Relaxed structures from a DFT study of ZnO (P63mc); wurtzite structure, in shear on (11-22) along [11-2-3]

They can include metastable forms, forms that only their symmetry keeps from distorting, and reference structures, such as a clean host or a free molecule. Many lattices were held, and may come from another functional.

The crystal (ZnO), relaxed in r2SCAN with its shear strain held at 1.4% and its other strains free:
{"group": "Cc", "cell": {"a": 3.261, "b": 5.605, "c": 5.189, "beta": 90.43}, "sites": [["O", "4a", 0.4993, 0.1677, 0.3794], ["Zn", "4a", 0.0007, 0.333, 0.4976]]}

The crystal (ZnO), relaxed in r2SCAN with its shear strain held at 3.5% and its other strains free:
{"group": "Cc", "cell": {"a": 3.293, "b": 5.597, "c": 5.142, "beta": 90.96}, "sites": [["O", "4a", 0.4985, 0.1689, 0.3812], ["Zn", "4a", 0.0015, 0.3323, 0.4958]]}

The crystal (ZnO), relaxed in r2SCAN with its shear strain held at 7% and its other strains free:
{"group": "Cc", "cell": {"a": 3.349, "b": 5.585, "c": 5.057, "beta": 91.58}, "sites": [["O", "4a", 0.4978, 0.171, 0.3847], ["Zn", "4a", 0.0022, 0.3311, 0.4923]]}

The crystal (ZnO), relaxed in r2SCAN with its shear strain held at 10.5% and its other strains free:
{"group": "Cc", "cell": {"a": 3.406, "b": 5.578, "c": 4.96, "beta": 91.86}, "sites": [["O", "4a", 0.4976, 0.173, 0.3889], ["Zn", "4a", 0.0024, 0.3298, 0.4881]]}

The crystal (ZnO), relaxed in r2SCAN with its shear strain held at 14% and its other strains free:
{"group": "Cc", "cell": {"a": 3.46, "b": 5.579, "c": 4.852, "beta": 91.91}, "sites": [["O", "4a", 0.4978, 0.175, 0.3941], ["Zn", "4a", 0.0022, 0.3289, 0.4829]]}

The crystal (ZnO), relaxed in r2SCAN with its shear strain held at 17.5% and its other strains free:
{"group": "Cc", "cell": {"a": 3.504, "b": 5.62, "c": 4.715, "beta": 91.53}, "sites": [["O", "4a", 0.4987, 0.1752, 0.402], ["Zn", "4a", 0.0013, 0.328, 0.475]]}

The crystal (ZnO), relaxed in r2SCAN with its shear strain held at 21% and its other strains free:
{"group": "Cc", "cell": {"a": 3.466, "b": 5.916, "c": 4.42, "beta": 90.18}, "sites": [["O", "4a", 0.5, 0.1681, 0.438], ["Zn", "4a", 0, 0.3322, 0.439]]}

The crystal (ZnO), relaxed in r2SCAN with its shear strain held at 19.25% and its other strains free:
{"group": "Cc", "cell": {"a": 3.51, "b": 5.687, "c": 4.616, "beta": 91.13}, "sites": [["O", "4a", 0.4992, 0.1742, 0.4091], ["Zn", "4a", 0.0008, 0.3288, 0.4679]]}

The crystal (ZnO), relaxed in r2SCAN with its shear strain held at 18.37% and its other strains free:
{"group": "Cc", "cell": {"a": 3.511, "b": 5.64, "c": 4.674, "beta": 91.4}, "sites": [["O", "4a", 0.4989, 0.1752, 0.4047], ["Zn", "4a", 0.0011, 0.3282, 0.4723]]}

The crystal (ZnO), relaxed in r2SCAN with its shear strain held at 15.88% and its other strains free:
{"group": "Cc", "cell": {"a": 3.486, "b": 5.595, "c": 4.783, "beta": 91.74}, "sites": [["O", "4a", 0.4983, 0.1753, 0.3979], ["Zn", "4a", 0.0017, 0.3282, 0.4791]]}

The crystal (ZnO), relaxed in PBEsol with its shear strain held at 1.4% and its other strains free:
{"group": "Cc", "cell": {"a": 3.252, "b": 5.591, "c": 5.189, "beta": 90.43}, "sites": [["O", "4a", 0.4993, 0.1676, 0.379], ["Zn", "4a", 0.0007, 0.333, 0.498]]}

The crystal (ZnO), relaxed in PBEsol with its shear strain held at 3.5% and its other strains free:
{"group": "Cc", "cell": {"a": 3.284, "b": 5.583, "c": 5.142, "beta": 90.97}, "sites": [["O", "4a", 0.4985, 0.1689, 0.3808], ["Zn", "4a", 0.0015, 0.3323, 0.4962]]}

The crystal (ZnO), relaxed in PBEsol with its shear strain held at 7% and its other strains free:
{"group": "Cc", "cell": {"a": 3.339, "b": 5.571, "c": 5.059, "beta": 91.67}, "sites": [["O", "4a", 0.4976, 0.171, 0.3841], ["Zn", "4a", 0.0024, 0.3311, 0.4929]]}

The crystal (ZnO), relaxed in PBEsol with its shear strain held at 10.5% and its other strains free:
{"group": "Cc", "cell": {"a": 3.395, "b": 5.563, "c": 4.966, "beta": 92.05}, "sites": [["O", "4a", 0.4973, 0.1731, 0.3881], ["Zn", "4a", 0.0027, 0.33, 0.4889]]}

The crystal (ZnO), relaxed in PBEsol with its shear strain held at 14% and its other strains free:
{"group": "Cc", "cell": {"a": 3.448, "b": 5.57, "c": 4.855, "beta": 92.09}, "sites": [["O", "4a", 0.4976, 0.1749, 0.3934], ["Zn", "4a", 0.0024, 0.3293, 0.4836]]}

The crystal (ZnO), relaxed in PBEsol with its shear strain held at 17.5% and its other strains free:
{"group": "Cc", "cell": {"a": 3.495, "b": 5.602, "c": 4.726, "beta": 91.8}, "sites": [["O", "4a", 0.4983, 0.176, 0.4007], ["Zn", "4a", 0.0017, 0.3288, 0.4763]]}

The crystal (ZnO), relaxed in PBEsol with its shear strain held at 21% and its other strains free:
{"group": "Cc", "cell": {"a": 3.459, "b": 5.895, "c": 4.426, "beta": 90.25}, "sites": [["O", "4a", 0.5, 0.1683, 0.4374], ["Zn", "4a", 0, 0.3322, 0.4396]]}

The crystal (ZnO), relaxed in PBEsol with its shear strain held at 19.25% and its other strains free:
{"group": "Cc", "cell": {"a": 3.508, "b": 5.652, "c": 4.638, "beta": 91.45}, "sites": [["O", "4a", 0.4989, 0.1752, 0.4066], ["Zn", "4a", 0.0011, 0.3289, 0.4704]]}

The crystal (ZnO), relaxed in PBEsol with its shear strain held at 18.37% and its other strains free:
{"group": "Cc", "cell": {"a": 3.502, "b": 5.622, "c": 4.683, "beta": 91.64}, "sites": [["O", "4a", 0.4986, 0.1756, 0.4034], ["Zn", "4a", 0.0014, 0.3287, 0.4736]]}

The crystal (ZnO), relaxed in PBEsol with its shear strain held at 16.4% and its other strains free:
{"group": "Cc", "cell": {"a": 3.482, "b": 5.585, "c": 4.77, "beta": 91.93}, "sites": [["O", "4a", 0.498, 0.1761, 0.398], ["Zn", "4a", 0.002, 0.3289, 0.479]]}

The crystal (ZnO), relaxed in RPBE with its shear strain held at 1.4% and its other strains free:
{"group": "Cc", "cell": {"a": 3.341, "b": 5.744, "c": 5.326, "beta": 90.43}, "sites": [["O", "4a", 0.4994, 0.1676, 0.3791], ["Zn", "4a", 0.0006, 0.3331, 0.4979]]}

The crystal (ZnO), relaxed in RPBE with its shear strain held at 3.5% and its other strains free:
{"group": "Cc", "cell": {"a": 3.374, "b": 5.738, "c": 5.279, "beta": 90.98}, "sites": [["O", "4a", 0.4986, 0.1687, 0.3807], ["Zn", "4a", 0.0014, 0.3325, 0.4963]]}

The crystal (ZnO), relaxed in RPBE with its shear strain held at 7% and its other strains free:
{"group": "Cc", "cell": {"a": 3.43, "b": 5.728, "c": 5.192, "beta": 91.66}, "sites": [["O", "4a", 0.4979, 0.1707, 0.3838], ["Zn", "4a", 0.0021, 0.3317, 0.4932]]}

The crystal (ZnO), relaxed in RPBE with its shear strain held at 10.5% and its other strains free:
{"group": "Cc", "cell": {"a": 3.488, "b": 5.721, "c": 5.097, "beta": 92.05}, "sites": [["O", "4a", 0.4976, 0.1729, 0.3873], ["Zn", "4a", 0.0024, 0.3309, 0.4897]]}

The crystal (ZnO), relaxed in RPBE with its shear strain held at 14% and its other strains free:
{"group": "Cc", "cell": {"a": 3.545, "b": 5.723, "c": 4.991, "beta": 92.17}, "sites": [["O", "4a", 0.4978, 0.1748, 0.3918], ["Zn", "4a", 0.0022, 0.3301, 0.4852]]}

The crystal (ZnO), relaxed in RPBE with its shear strain held at 21% and its other strains free:
{"group": "Cc", "cell": {"a": 3.628, "b": 5.821, "c": 4.703, "beta": 91.43}, "sites": [["O", "4a", 0.499, 0.1752, 0.4081], ["Zn", "4a", 0.001, 0.3293, 0.4689]]}

The crystal (ZnO), relaxed in RPBE with its shear strain held at 19.25% and its other strains free:
{"group": "Cc", "cell": {"a": 3.615, "b": 5.773, "c": 4.791, "beta": 91.77}, "sites": [["O", "4a", 0.4986, 0.1759, 0.4022], ["Zn", "4a", 0.0014, 0.3293, 0.4748]]}

The crystal (ZnO), relaxed in RPBE with its shear strain held at 17.5% and its other strains free:
{"group": "Cc", "cell": {"a": 3.595, "b": 5.746, "c": 4.866, "beta": 92.0}, "sites": [["O", "4a", 0.4983, 0.1759, 0.3979], ["Zn", "4a", 0.0017, 0.3295, 0.4791]]}
